Relaxed structures from a DFT study of interstitial H in amorphous In-Ga-Sn-Zn oxide (In:Ga:Sn:Zn = 2:1:1:2)

They can include metastable forms and reference structures, such as a clean host or a free molecule. Learned potentials proposed many of the starting structures, and made any amorphous part.

A periodic cell (Ga10HIn20O85Sn10Zn20, charge +1), relaxed in r2SCAN:
146
Lattice="12.1761 0 0 0 12.1761 0 0 0 12.1761" pbc="T T T"
O 8.655 9.055 0.073
O 8.961 0.036 0.17
Zn 3.198 5.304 0.183
O 0.32 0.381 0.282
In 9.978 2.329 0.437
Ga 6.596 3.745 0.412
O 4.766 3.845 0.453
O 3.101 11.735 0.673
O 7.583 2.271 0.928
Zn 9.764 10.599 0.941
O 2.277 2.364 0.999
In 7.03 0.171 1.077
O 1.601 8.067 1.108
Ga 6.06 6.676 1.223
Zn 0.711 3.55 1.314
O 1.538 5.248 1.26
O 7.205 5.236 1.422
In 9.453 5.882 1.445
O 4.251 6.464 1.509
O 11.162 7.14 1.528
Zn 3.606 8.304 1.518
Zn 12.142 9.182 1.64
Ga 3.877 2.91 1.736
O 6.577 8.385 1.686
O 9.783 3.894 1.981
O 5.609 10.998 1.965
O 10.361 1.243 2.134
O 4.687 1.414 2.43
Sn 0.722 6.633 2.409
In 0.138 0.565 2.486
O 8.467 10.678 2.515
O 11.518 10.797 2.488
Sn 3.818 11.672 2.592
Zn 8.28 8.683 2.741
Zn 8.153 2.768 2.772
O 3.231 9.687 2.828
O 0.384 2.702 3.116
O 7.175 0.718 3.244
O 3.433 3.851 3.24
O 8.627 6.797 3.154
Zn 4 5.67 3.42
O 2.166 0.475 3.481
O 6.46 3.454 3.511
O 0.508 8.447 3.575
In 9.32 0.218 3.668
O 2.354 6.677 3.782
In 6.607 10.843 3.82
O 11.847 5.605 3.891
In 10.816 3.584 3.977
O 5.622 6.581 3.982
In 7.256 5.33 4.07
O 9.958 8.868 4.246
Sn 5.671 1.746 4.276
In 2.151 2.621 4.34
O 9.182 2.237 4.393
Sn 2.38 8.726 4.442
In 11.731 10.221 4.494
O 4.747 11.766 4.484
O 11.258 0.187 4.615
O 7.104 9.017 4.7
O 9.258 4.829 4.796
In 10.097 6.762 4.789
O 1.561 10.393 5.228
Ga 5.737 7.896 5.27
O 8.312 11.356 5.277
O 3.941 1.929 5.425
In 1.101 5.907 5.516
O 4.096 8.654 5.46
In 2.811 12.036 5.602
O 1.533 3.949 5.803
Sn 8.883 9.462 5.844
O 6.818 1.765 5.978
In 8.438 3.287 6.128
O 6.997 4.838 6.112
Ga 11.34 1.259 6.159
O 11 3.093 6.193
O 1.679 7.772 6.182
O 1.035 1.132 6.39
O 4.107 5.587 6.544
O 11.385 6.511 6.505
O 10.926 9.809 6.478
O 8.826 7.555 6.566
Zn 3.523 7.452 7.04
Zn 12.134 8.249 6.966
Zn 3.011 4.094 7.105
O 6.02 7.546 7.089
In 7.797 0.096 7.17
O 10.112 0.448 7.333
Zn 4.993 1.816 7.264
Zn 0.045 4.112 7.573
Sn 5.853 5.429 7.627
O 8.098 10.048 7.609
O 2.878 11.799 7.633
O 5.759 0.076 7.716
O 3.233 2.469 8.138
O 1.635 5.297 8.091
Zn 10.065 6.412 8.072
O 8.601 2.901 8.158
In 11.036 10.94 8.23
O 5.769 3.456 8.269
Sn 7.634 8.161 8.319
Sn 1.679 1.129 8.38
O 3.344 8.425 8.663
O 0.269 9.092 8.653
O 0.205 2.53 8.834
O 7.431 6.157 8.783
In 2.282 10.176 8.848
O 10.818 4.837 8.929
Zn 10.351 2.875 9.019
O 4.563 5.863 9.216
O 9.492 7.946 9.179
O 0.644 11.689 9.153
H 0.125 8.388 9.329
O 7.755 0.543 9.368
Sn 7.132 2.608 9.501
Ga 2.718 5.595 9.508
In 5.712 11.82 9.728
O 6.435 8.991 9.789
O 3.819 11.11 10.05
Zn 3.912 2.709 10.09
In 4.681 7.748 10.131
O 10.287 11.055 10.104
O 2.246 1.489 10.411
O 5.537 1.72 10.422
Ga 9.148 0.213 10.537
O 9.655 2.017 10.609
Zn 0.958 3.136 10.568
O 2.662 4.152 10.683
Zn 7.739 5.9 10.664
O 12.052 7.179 10.664
Zn 11.203 5.321 10.81
O 7.314 4.011 10.906
O 2.787 6.817 10.959
O 1.741 9.701 11.018
In 10.192 8.193 11.139
Zn 12.109 11.13 11.121
Ga 1.356 7.906 11.449
O 9.489 6.127 11.543
O 6.313 7.035 11.547
Ga 3.386 10.396 11.629
O 6.463 11.134 11.582
O 11.738 3.637 11.855
Sn 6.692 9.159 11.936
O 4.489 8.983 12.005
Ga 2.027 0.899 12.116
O 11.286 9.68 12.161

A periodic cell (Ga10HIn20O85Sn10Zn20, charge +1), relaxed in HSE06:
146
Lattice="12.1761 0 0 0 12.1761 0 0 0 12.1761" pbc="T T T"
O 8.633 9.071 0.004
O 8.927 0.018 0.162
Zn 3.187 5.311 0.184
O 0.352 0.363 0.308
Ga 6.608 3.733 0.393
In 9.991 2.343 0.453
O 4.782 3.838 0.455
O 3.129 11.738 0.679
O 7.578 2.261 0.933
Zn 9.717 10.576 0.923
O 2.296 2.368 0.998
In 7.029 0.158 1.083
O 1.588 8.062 1.105
Ga 6.065 6.667 1.193
Zn 0.728 3.552 1.324
O 1.542 5.255 1.291
O 7.212 5.234 1.385
In 9.449 5.877 1.458
O 4.262 6.468 1.502
O 11.158 7.118 1.545
Zn 3.598 8.305 1.507
O 6.591 8.373 1.647
Zn 12.134 9.183 1.639
Ga 3.897 2.905 1.733
O 9.787 3.894 1.989
O 5.618 11.01 1.993
O 10.356 1.224 2.123
O 4.689 1.412 2.448
Sn 0.715 6.639 2.416
In 0.13 0.558 2.496
O 8.474 10.671 2.536
O 11.551 10.793 2.511
Sn 3.824 11.669 2.604
Zn 8.158 2.764 2.774
Zn 8.232 8.673 2.784
O 3.23 9.688 2.829
O 0.379 2.692 3.126
O 3.451 3.849 3.23
O 8.619 6.779 3.166
O 7.178 0.721 3.252
Zn 3.997 5.682 3.407
O 2.173 0.479 3.482
O 6.482 3.453 3.538
O 0.51 8.442 3.578
In 9.32 0.218 3.673
O 2.349 6.687 3.774
In 6.611 10.868 3.842
O 11.842 5.611 3.896
In 10.819 3.587 3.995
O 5.631 6.575 3.996
In 7.253 5.329 4.098
Sn 5.673 1.749 4.275
In 2.166 2.634 4.316
O 9.958 8.854 4.273
O 9.193 2.234 4.399
Sn 2.376 8.724 4.433
In 11.729 10.214 4.498
O 4.739 11.764 4.488
O 11.246 0.179 4.617
O 7.098 9.032 4.694
O 9.257 4.823 4.809
In 10.085 6.756 4.802
O 1.56 10.386 5.214
Ga 5.735 7.904 5.266
O 8.313 11.354 5.287
O 3.947 1.931 5.409
O 4.088 8.644 5.444
In 1.087 5.912 5.503
In 2.788 12.038 5.594
O 1.555 3.967 5.768
Sn 8.887 9.466 5.852
O 6.816 1.749 5.971
In 8.416 3.273 6.122
O 7.005 4.838 6.127
Ga 11.337 1.257 6.154
O 11.025 3.09 6.182
O 1.677 7.763 6.166
O 1.026 1.114 6.402
O 11.382 6.524 6.503
O 10.924 9.823 6.484
O 4.117 5.593 6.554
O 8.821 7.567 6.566
Zn 3.52 7.463 7.035
Zn 12.143 8.261 6.96
Zn 3.006 4.1 7.095
O 6.028 7.548 7.078
In 7.802 0.084 7.183
O 10.109 0.442 7.324
Zn 4.984 1.806 7.252
Zn 0.049 4.105 7.587
Sn 5.849 5.438 7.624
O 8.085 10.037 7.602
O 2.876 11.803 7.618
O 5.785 0.091 7.745
O 3.223 2.461 8.131
O 1.638 5.286 8.093
Zn 10.072 6.409 8.074
O 8.592 2.897 8.15
O 5.763 3.466 8.249
In 11.06 10.963 8.226
Sn 7.629 8.154 8.311
Sn 1.68 1.128 8.375
O 0.281 9.104 8.648
O 3.344 8.443 8.66
O 0.212 2.52 8.83
O 7.409 6.162 8.78
O 10.821 4.835 8.943
In 2.297 10.192 8.851
Zn 10.338 2.886 9.037
O 0.663 11.69 9.139
O 4.553 5.875 9.205
O 9.471 7.928 9.183
H 0.132 8.411 9.325
O 7.765 0.572 9.385
Sn 7.108 2.613 9.47
Ga 2.717 5.592 9.509
In 5.711 11.845 9.748
O 6.429 8.97 9.778
O 3.827 11.115 10.048
Zn 3.889 2.705 10.081
In 4.672 7.75 10.116
O 10.311 11.086 10.091
O 2.238 1.48 10.418
O 5.529 1.734 10.4
Ga 9.161 0.227 10.543
O 9.722 2.001 10.641
Zn 0.952 3.12 10.57
O 2.655 4.157 10.684
Zn 7.735 5.89 10.66
O 12.043 7.199 10.667
Zn 11.198 5.333 10.826
O 7.33 3.984 10.887
O 2.773 6.822 10.948
O 1.747 9.712 11.024
In 10.182 8.188 11.13
Zn 12.103 11.127 11.139
Ga 1.353 7.918 11.445
O 6.3 7.033 11.527
O 9.483 6.133 11.562
Ga 3.395 10.404 11.626
O 6.427 11.123 11.591
O 11.75 3.646 11.868
Sn 6.681 9.149 11.906
O 4.484 8.979 11.991
Ga 2.045 0.898 12.13
O 11.259 9.672 12.167

A periodic cell (Ga10HIn20O85Sn10Zn20, charge -1), relaxed in r2SCAN:
146
Lattice="12.1761 0 0 0 12.1761 0 0 0 12.1761" pbc="T T T"
O 8.621 9.133 0.038
O 11.251 9.816 0.025
O 8.963 0.024 0.113
Zn 3.113 5.285 0.189
In 9.91 2.154 0.391
Ga 6.628 3.739 0.372
O 4.802 3.81 0.439
O 0.534 0.163 0.473
O 3.264 11.829 0.65
O 7.598 2.248 0.92
Zn 9.784 10.662 1.035
In 7.035 0.153 1.104
O 2.341 2.365 1.093
O 1.532 8.043 1.068
Ga 6.036 6.653 1.204
O 1.504 5.151 1.328
In 9.479 5.886 1.313
Zn 0.69 3.434 1.399
O 7.203 5.231 1.387
O 4.217 6.44 1.48
Zn 3.522 8.276 1.49
O 11.144 7.173 1.644
O 6.574 8.36 1.666
Zn 12.017 9.126 1.669
Ga 3.938 2.917 1.768
O 9.778 3.898 1.958
O 5.605 10.986 1.974
O 10.322 1.137 2.153
Sn 0.74 6.617 2.396
In 0.139 0.522 2.538
O 4.734 1.409 2.46
O 8.433 10.704 2.514
O 11.474 10.755 2.581
Sn 3.812 11.678 2.605
Zn 8.19 2.812 2.743
Zn 8.271 8.679 2.709
O 3.188 9.692 2.791
O 8.639 6.775 3.066
O 0.376 2.627 3.221
O 7.185 0.72 3.271
O 3.503 3.829 3.292
Zn 3.998 5.66 3.424
O 2.201 0.464 3.522
O 6.505 3.466 3.519
O 0.494 8.427 3.629
In 9.326 0.244 3.746
O 2.378 6.709 3.743
In 6.6 10.843 3.808
O 11.873 5.579 3.863
O 5.638 6.564 3.946
In 10.82 3.618 3.965
In 7.302 5.348 4.073
O 9.898 8.895 4.197
Sn 5.688 1.771 4.281
O 9.179 2.279 4.393
In 2.172 2.61 4.391
Sn 2.376 8.75 4.445
O 4.754 11.749 4.508
In 10.16 6.814 4.627
O 7.099 9.013 4.647
In 11.72 10.196 4.575
O 11.292 0.201 4.676
O 9.285 4.884 4.825
Ga 5.734 7.893 5.215
O 1.577 10.422 5.24
O 8.305 11.375 5.31
O 3.989 1.943 5.449
O 4.123 8.699 5.405
In 1.089 5.955 5.503
In 2.85 12.058 5.67
O 1.573 4.028 5.751
Sn 8.859 9.441 5.844
O 6.81 1.74 5.995
Ga 11.553 1.347 6.125
O 11.072 3.144 6.144
In 8.456 3.298 6.13
O 6.973 4.806 6.104
O 1.76 7.769 6.193
O 1.225 1.301 6.366
O 11.407 6.703 6.366
O 4.098 5.557 6.539
O 8.717 7.514 6.473
O 10.777 9.882 6.474
Zn 3.581 7.461 7.032
O 5.932 7.509 7.037
Zn 2.923 4.136 7.136
In 7.406 12.124 7.089
Zn 0.066 8.219 7.163
Zn 4.962 1.946 7.303
O 10.563 0.658 7.535
O 7.775 9.998 7.46
Zn 12.062 4.219 7.636
Sn 5.813 5.372 7.637
O 5.462 0.106 7.729
O 2.742 11.833 7.703
Zn 9.88 6.519 7.797
O 8.696 2.833 8.1
O 1.559 5.331 8.104
O 3.252 2.568 8.209
In 11.232 10.986 8.243
O 5.894 3.428 8.32
Sn 7.47 8.164 8.287
Sn 1.715 1.222 8.532
O 0.404 9.415 8.486
O 10.617 5.027 8.664
O 3.393 8.424 8.655
Zn 10.434 2.251 8.802
O 7.318 6.176 8.78
O 0.225 2.635 8.902
In 2.295 10.163 8.863
O 9.337 8.021 9.037
O 7.686 0.393 9.198
O 4.492 5.821 9.221
O 0.605 11.906 9.429
Sn 7.334 2.587 9.541
Ga 2.642 5.569 9.538
O 6.36 8.985 9.804
In 5.638 11.919 9.774
O 10.089 10.816 9.957
O 3.859 11.015 10.047
Zn 3.996 2.764 10.201
In 4.621 7.707 10.167
Zn 11.122 5.697 10.396
Ga 9.017 0.008 10.455
O 2.476 1.451 10.455
O 5.681 1.775 10.48
O 9.391 1.9 10.477
Zn 0.713 3.471 10.647
Zn 7.768 5.95 10.636
O 11.895 7.516 10.568
O 2.682 4.144 10.736
O 7.392 4.049 10.905
O 2.676 6.839 10.947
In 10.121 8.596 10.867
H 0.305 5.053 10.968
O 1.764 9.753 11.068
Zn 0.113 11.106 11.199
Ga 1.248 7.976 11.374
O 9.491 6.273 11.45
O 6.274 7.023 11.534
O 6.478 11.157 11.577
Ga 3.406 10.431 11.671
Sn 6.657 9.159 11.926
O 4.471 8.977 12.033
Ga 2.06 0.975 12.14
O 11.809 2.826 12.122

A periodic cell (Ga10HIn20O85Sn10Zn20, charge -1), relaxed in HSE06:
146
Lattice="12.1761 0 0 0 12.1761 0 0 0 12.1761" pbc="T T T"
O 11.241 9.842 0.018
O 8.948 0.019 0.093
Zn 3.084 5.296 0.194
In 9.908 2.137 0.391
Ga 6.643 3.72 0.36
O 4.824 3.784 0.441
O 0.545 0.19 0.491
O 3.261 11.819 0.667
O 7.607 2.233 0.926
Zn 9.766 10.667 1.031
In 7.054 0.13 1.115
O 2.352 2.379 1.095
O 1.519 8.041 1.063
Ga 6.042 6.644 1.177
O 1.483 5.16 1.343
In 9.479 5.875 1.332
Zn 0.685 3.43 1.411
O 7.203 5.223 1.361
O 4.226 6.439 1.468
Zn 3.515 8.274 1.48
O 6.591 8.348 1.632
O 11.137 7.169 1.655
Zn 11.998 9.122 1.66
Ga 3.954 2.912 1.768
O 9.783 3.899 1.983
O 5.608 11.001 1.995
O 10.301 1.113 2.149
Sn 0.729 6.628 2.398
In 0.122 0.52 2.549
O 4.726 1.406 2.484
O 8.429 10.709 2.523
O 11.488 10.75 2.591
Sn 3.813 11.674 2.619
Zn 8.204 2.811 2.748
Zn 8.237 8.669 2.743
O 3.193 9.689 2.795
O 8.632 6.756 3.08
O 0.367 2.618 3.232
O 7.182 0.72 3.282
O 3.518 3.829 3.283
Zn 3.994 5.671 3.411
O 2.202 0.463 3.521
O 6.532 3.458 3.55
O 0.497 8.427 3.633
O 2.369 6.719 3.724
In 9.32 0.25 3.764
In 6.597 10.861 3.821
O 11.86 5.592 3.863
In 10.82 3.625 3.99
O 5.646 6.556 3.959
In 7.299 5.345 4.097
O 9.889 8.883 4.211
Sn 5.689 1.772 4.281
O 9.189 2.276 4.414
In 2.186 2.614 4.369
Sn 2.375 8.747 4.436
O 4.74 11.736 4.514
In 10.144 6.807 4.643
O 7.09 9.027 4.643
In 11.72 10.192 4.571
O 11.288 0.2 4.674
O 9.279 4.878 4.846
Ga 5.734 7.896 5.214
O 1.577 10.414 5.227
O 8.3 11.373 5.321
O 3.996 1.94 5.435
O 4.115 8.679 5.392
In 1.073 5.956 5.482
O 1.618 4.053 5.702
In 2.828 12.061 5.665
Sn 8.863 9.445 5.848
O 6.799 1.714 5.992
Ga 11.576 1.355 6.115
O 11.118 3.151 6.136
In 8.418 3.281 6.126
O 6.972 4.805 6.118
O 1.766 7.75 6.172
O 1.242 1.305 6.364
O 11.409 6.715 6.362
O 8.719 7.529 6.476
O 10.774 9.899 6.467
O 4.114 5.555 6.561
Zn 3.584 7.463 7.03
O 5.943 7.51 7.029
Zn 2.916 4.135 7.126
Zn 0.094 8.233 7.141
In 7.372 12.097 7.092
Zn 4.952 1.936 7.302
O 7.765 9.985 7.449
O 10.611 0.658 7.53
Sn 5.811 5.372 7.644
Zn 12.056 4.226 7.667
O 2.723 11.833 7.695
O 5.456 0.101 7.752
Zn 9.886 6.529 7.801
O 8.693 2.819 8.086
O 1.566 5.316 8.108
O 3.247 2.562 8.211
In 11.256 10.995 8.238
O 5.903 3.429 8.308
Sn 7.463 8.159 8.281
Sn 1.718 1.221 8.539
O 0.432 9.44 8.457
O 10.616 5.041 8.679
O 3.405 8.439 8.654
Zn 10.435 2.228 8.796
O 7.301 6.181 8.78
O 0.234 2.626 8.906
In 2.314 10.172 8.866
O 9.312 8.01 9.05
O 7.684 0.395 9.188
O 4.484 5.83 9.22
O 0.612 11.914 9.435
Sn 7.334 2.583 9.52
Ga 2.639 5.564 9.545
O 6.357 8.97 9.796
In 5.641 11.932 9.792
O 10.076 10.816 9.918
O 3.862 11.035 10.053
Zn 3.988 2.761 10.202
In 4.617 7.705 10.16
Ga 9.018 0.006 10.438
Zn 11.109 5.721 10.415
O 2.469 1.452 10.466
O 5.69 1.78 10.458
O 9.397 1.887 10.473
Zn 7.774 5.936 10.633
O 11.879 7.549 10.578
Zn 0.705 3.465 10.654
O 2.685 4.151 10.746
In 10.119 8.64 10.844
O 7.398 4.025 10.89
H 0.331 5.077 10.943
O 2.663 6.849 10.936
O 1.778 9.759 11.071
Zn 0.149 11.119 11.22
Ga 1.244 7.987 11.37
O 9.484 6.25 11.48
O 6.27 7.026 11.517
O 6.458 11.145 11.59
Ga 3.421 10.437 11.671
Sn 6.659 9.148 11.902
O 4.473 8.975 12.022
O 11.783 2.851 12.133
Ga 2.078 0.98 12.159
O 8.613 9.154 12.168

A periodic cell (Ga10HIn20O85Sn10Zn20, charge +1), relaxed in r2SCAN:
146
Lattice="12.1761 0 0 0 12.1761 0 0 0 12.1761" pbc="T T T"
O 8.949 0.04 0.071
Zn 3.163 5.332 0.225
O 0.314 0.399 0.278
In 9.955 2.27 0.356
Ga 6.574 3.775 0.413
O 4.743 3.858 0.458
O 3.063 11.726 0.637
O 7.603 2.306 0.884
Zn 9.72 10.594 0.875
In 6.994 0.246 0.978
O 2.248 2.383 0.997
O 1.56 8.067 1.117
Zn 0.671 3.543 1.346
O 1.503 5.25 1.329
Ga 6.035 6.708 1.294
O 7.178 5.254 1.447
In 9.454 5.888 1.444
Zn 3.549 8.312 1.482
O 4.219 6.487 1.554
O 11.14 7.172 1.588
Ga 3.837 2.931 1.747
O 6.63 8.417 1.681
Zn 12.088 9.187 1.66
O 5.587 11.041 1.842
O 9.802 3.891 1.949
O 10.355 1.21 2.079
O 4.698 1.426 2.36
In 0.148 0.556 2.494
Sn 0.702 6.656 2.476
O 8.504 10.662 2.49
Sn 3.8 11.695 2.539
O 11.536 10.79 2.56
Zn 8.192 2.764 2.737
Zn 8.355 8.668 2.743
O 3.269 9.697 2.814
O 7.193 0.719 3.165
O 0.37 2.699 3.151
O 8.612 6.778 3.162
O 3.425 3.849 3.269
O 2.19 0.486 3.44
O 6.492 3.422 3.497
Zn 3.935 5.681 3.483
O 0.516 8.466 3.627
In 9.351 0.221 3.651
In 6.606 10.832 3.658
O 2.319 6.712 3.905
In 10.818 3.64 3.978
In 7.239 5.308 4.046
O 11.801 5.671 3.961
O 5.612 6.574 3.964
Sn 5.663 1.721 4.213
O 9.926 8.863 4.227
O 9.204 2.233 4.371
In 2.114 2.668 4.426
Sn 2.402 8.777 4.431
O 4.787 11.781 4.417
O 7.051 9.057 4.64
In 11.718 10.193 4.583
O 11.28 0.203 4.653
O 9.22 4.821 4.803
In 10.031 6.773 4.859
O 1.589 10.438 5.201
Ga 5.749 7.887 5.25
O 8.253 11.428 5.253
O 3.971 1.941 5.393
O 4.109 8.647 5.461
In 2.86 12.077 5.574
In 0.938 6.043 5.672
O 1.551 4.114 5.795
Sn 8.794 9.529 5.774
O 6.771 1.731 5.957
Ga 11.536 1.372 6.096
In 8.404 3.23 6.081
O 11.098 3.178 6.134
O 6.976 4.803 6.098
O 1.24 1.319 6.265
O 1.718 7.872 6.292
O 8.719 7.631 6.492
O 10.68 9.923 6.487
O 4.138 5.583 6.568
O 11.243 6.514 6.632
H 1.215 8.431 6.962
Zn 2.964 4.156 7.121
Zn 3.636 7.45 7.062
O 6.019 7.49 7.088
In 7.421 12.138 7.081
Zn 4.995 1.953 7.237
O 10.584 0.745 7.547
O 7.865 10.044 7.512
Zn 0.024 4.165 7.634
Sn 5.872 5.381 7.636
O 2.797 11.785 7.598
O 5.489 0.121 7.732
Zn 11.159 8.14 7.692
O 8.667 2.992 8.103
O 1.627 5.369 8.125
O 3.296 2.557 8.169
O 0.419 9.287 8.178
In 11.305 11.056 8.163
O 5.871 3.443 8.335
Zn 9.61 5.91 8.311
Sn 7.64 8.166 8.252
Sn 1.791 1.169 8.414
O 7.612 6.116 8.743
O 3.402 8.42 8.667
Zn 10.452 2.466 8.801
O 0.34 2.556 8.836
In 2.248 10.14 8.82
O 10.8 4.641 9.009
O 9.625 7.912 9.021
O 7.728 0.481 9.187
O 4.622 5.851 9.244
O 0.761 11.795 9.326
Sn 7.317 2.612 9.544
Ga 2.742 5.63 9.524
O 6.5 8.881 9.787
In 5.628 11.928 9.756
O 10.316 11.033 9.98
O 3.798 11.079 10.03
Zn 4.029 2.794 10.145
In 4.679 7.754 10.158
Ga 9.095 0.111 10.412
O 2.39 1.547 10.435
O 5.67 1.771 10.498
O 9.443 2.003 10.493
Zn 1.016 3.159 10.587
O 2.691 4.197 10.707
Zn 7.666 5.95 10.731
Zn 11.178 5.232 10.846
O 12.017 7.05 10.76
O 7.297 4.072 10.916
O 2.792 6.838 10.98
O 1.709 9.654 10.995
In 10.242 8.181 11.078
Zn 12.104 11.143 11.117
Ga 1.303 7.879 11.434
O 9.461 6.148 11.528
O 6.514 11.138 11.498
O 6.266 7.032 11.598
Ga 3.332 10.375 11.602
O 11.725 3.542 11.858
Sn 6.696 9.167 11.922
O 4.495 9.007 12.004
Ga 2.017 0.922 12.098
O 8.666 9.062 12.126
O 11.27 9.7 12.153

A periodic cell (Ga10HIn20O85Sn10Zn20, charge +1), relaxed in HSE06:
146
Lattice="12.1761 0 0 0 12.1761 0 0 0 12.1761" pbc="T T T"
O 8.919 0.031 0.059
Zn 3.152 5.335 0.233
O 0.345 0.378 0.3
In 9.95 2.275 0.365
Ga 6.578 3.76 0.4
O 4.753 3.846 0.475
O 3.095 11.725 0.638
Zn 9.674 10.577 0.847
O 7.593 2.292 0.891
In 7 0.229 0.99
O 2.258 2.385 0.998
O 1.548 8.065 1.116
Ga 6.041 6.699 1.263
Zn 0.679 3.542 1.356
O 7.179 5.248 1.418
O 1.499 5.256 1.354
In 9.452 5.878 1.456
O 4.232 6.491 1.549
Zn 3.543 8.312 1.473
O 11.13 7.158 1.602
O 6.646 8.403 1.645
Zn 12.077 9.191 1.659
Ga 3.843 2.924 1.757
O 5.599 11.05 1.873
O 9.799 3.887 1.955
O 10.351 1.194 2.068
O 4.696 1.423 2.381
In 0.144 0.55 2.501
Sn 0.693 6.666 2.477
O 8.509 10.662 2.506
Sn 3.806 11.689 2.548
O 11.568 10.788 2.586
Zn 8.19 2.76 2.743
Zn 8.316 8.659 2.779
O 3.269 9.696 2.816
O 7.196 0.723 3.176
O 0.364 2.69 3.164
O 8.604 6.76 3.169
O 3.425 3.846 3.27
O 2.196 0.477 3.432
O 6.51 3.419 3.535
Zn 3.931 5.689 3.472
O 0.516 8.46 3.638
In 9.354 0.225 3.659
In 6.614 10.855 3.68
O 2.313 6.725 3.889
In 10.816 3.641 3.995
O 11.794 5.676 3.956
O 5.619 6.566 3.984
In 7.235 5.308 4.07
Sn 5.658 1.718 4.216
O 9.919 8.851 4.247
O 9.21 2.232 4.382
In 2.114 2.682 4.43
Sn 2.4 8.777 4.423
O 4.783 11.781 4.421
O 7.049 9.068 4.638
In 11.721 10.189 4.588
O 11.272 0.202 4.655
O 9.218 4.816 4.815
In 10.022 6.769 4.859
O 1.592 10.432 5.19
Ga 5.747 7.893 5.25
O 8.251 11.427 5.266
O 3.973 1.941 5.381
O 4.103 8.636 5.447
In 0.925 6.054 5.646
In 2.841 12.083 5.561
O 1.573 4.147 5.774
Sn 8.798 9.533 5.779
O 6.761 1.71 5.954
Ga 11.553 1.378 6.087
In 8.371 3.216 6.073
O 11.133 3.182 6.121
O 6.989 4.811 6.115
O 1.256 1.333 6.249
O 1.72 7.863 6.282
O 8.724 7.643 6.499
O 10.674 9.944 6.487
O 4.154 5.588 6.588
O 11.248 6.536 6.614
H 1.226 8.426 6.945
Zn 2.96 4.169 7.123
Zn 3.638 7.459 7.062
O 6.031 7.493 7.082
In 7.399 12.12 7.088
Zn 4.984 1.944 7.236
O 10.633 0.751 7.548
O 7.858 10.035 7.505
Zn 0.033 4.169 7.646
Sn 5.875 5.39 7.64
O 2.783 11.794 7.581
Zn 11.159 8.165 7.68
O 5.493 0.121 7.757
O 8.656 2.954 8.085
O 1.635 5.361 8.143
O 3.291 2.553 8.169
Sn 7.64 8.164 8.249
O 0.43 9.31 8.153
In 11.323 11.068 8.165
O 5.878 3.454 8.318
Zn 9.615 5.929 8.288
Sn 1.795 1.171 8.412
O 7.608 6.125 8.74
O 3.405 8.439 8.666
Zn 10.451 2.462 8.797
O 0.355 2.554 8.833
In 2.254 10.153 8.813
O 10.787 4.643 9.001
O 9.623 7.916 9.02
O 7.73 0.487 9.189
O 4.621 5.864 9.241
O 0.78 11.798 9.318
Sn 7.304 2.61 9.52
Ga 2.749 5.624 9.537
O 6.496 8.869 9.776
In 5.625 11.937 9.774
O 3.799 11.085 10.024
O 10.338 11.073 9.974
Zn 4.013 2.785 10.142
In 4.671 7.76 10.146
Ga 9.102 0.129 10.409
O 2.383 1.541 10.444
O 5.67 1.777 10.473
O 9.459 2.006 10.507
Zn 1.019 3.144 10.594
O 2.693 4.198 10.717
Zn 7.663 5.934 10.729
Zn 11.16 5.228 10.844
O 12.008 7.056 10.775
O 7.301 4.049 10.902
O 2.785 6.843 10.976
O 1.713 9.656 10.996
In 10.236 8.167 11.079
Zn 12.104 11.143 11.126
Ga 1.3 7.884 11.432
O 9.454 6.147 11.547
O 6.478 11.128 11.513
O 6.258 7.033 11.576
Ga 3.336 10.379 11.593
O 11.725 3.538 11.866
Sn 6.688 9.157 11.897
O 4.492 9.005 11.99
Ga 2.036 0.916 12.114
O 8.649 9.073 12.061
O 11.246 9.693 12.154
